Relaxed point defects in ZnGaAlO4 (Imma)

Each is one defect in a periodic cell, named by the atoms that it adds and removes. Nearby atoms may have rearranged, and its site needn't be the most stable one. Unless it was free, the lattice is the bulk crystal's, which may come from another functional.

One O vacancy (Al12Ga12O47Zn12), relaxed in r2SCAN:
83
Lattice="5.7602 0 -8.2198 -2.8801 -8.7524 -4.1099 -11.5205 -17.5048 -16.4396" pbc="T T T"
O -10.18 -24.798 -24.828
Ga -11.516 -26.247 -24.651
Ga -5.756 -20.405 -24.651
O -7.077 -21.878 -24.509
O -5.752 -20.598 -22.666
O -5.708 -17.302 -22.703
Al -10.088 -21.894 -22.601
O -8.637 -20.602 -22.539
Al -4.33 -16.046 -22.467
Zn -5.75 -18.956 -21.591
O -9.966 -21.873 -20.693
Ga -14.306 -26.195 -20.597
Ga -8.63 -20.419 -20.559
O -4.2 -16.046 -20.627
O -7.309 -18.949 -20.408
Zn -11.514 -21.881 -19.503
Zn -5.797 -16.046 -19.473
O -8.634 -20.239 -18.575
O -8.653 -17.664 -18.555
O -2.873 -14.402 -18.553
Al -10.068 -18.965 -18.512
Al -7.208 -18.95 -18.491
Al -4.321 -13.126 -18.487
O -11.512 -20.246 -18.42
O -5.762 -17.689 -18.419
O -5.762 -14.403 -18.419
Zn -8.955 -16.046 -17.293
O -10.175 -18.962 -16.595
O -1.286 -13.161 -16.579
O -4.437 -13.132 -16.583
Ga -5.793 -17.499 -16.444
Ga -5.793 -14.593 -16.444
Ga 0.004 -11.687 -16.431
O -7.15 -16.046 -16.301
O -4.459 -16.046 -16.303
O -1.317 -10.214 -16.289
Zn -8.634 -18.963 -15.393
Zn -2.863 -13.13 -15.415
O -5.774 -14.769 -14.461
Al -7.212 -16.046 -14.394
O 0.009 -11.494 -14.446
Al -1.441 -10.214 -14.377
O 0.007 -8.938 -14.443
O -8.668 -17.315 -14.304
O -8.668 -14.777 -14.304
O -2.877 -11.49 -14.319
Zn -5.755 -13.124 -13.376
Zn -0.004 -7.294 -13.362
O -7.319 -16.046 -12.477
O -4.206 -10.219 -12.473
O -1.557 -10.208 -12.473
Ga -8.623 -14.577 -12.303
Ga -2.87 -11.673 -12.339
O -7.312 -13.119 -12.182
O -4.195 -13.129 -12.198
O 1.579 -7.294 -12.199
Zn 0.017 -10.21 -11.305
O -2.874 -11.853 -10.355
O -2.894 -8.571 -10.351
O 2.932 -6.038 -10.373
Al -7.19 -13.125 -10.262
Al -4.308 -13.127 -10.292
Al -1.441 -7.294 -10.286
Al 1.439 -7.294 -10.3
O -5.752 -11.846 -10.2
O 0.01 -8.57 -10.216
O 0.01 -6.017 -10.216
Zn -2.875 -10.215 -9.266
Zn 2.89 -4.383 -9.261
O -1.32 -7.294 -8.384
O 4.475 -1.427 -8.359
Ga -5.743 -8.763 -8.193
Ga 0.005 -5.845 -8.211
O -4.432 -10.22 -8.073
O 1.332 -4.39 -8.078
Zn -2.868 -7.294 -7.196
Al -4.31 -10.215 -6.152
O -0.013 -5.676 -6.225
O -2.877 -8.943 -6.13
O -2.877 -5.645 -6.13
O -1.535 -4.378 -4.265
Ga -2.786 -5.897 -4.158
O 1.565 -1.459 -3.979
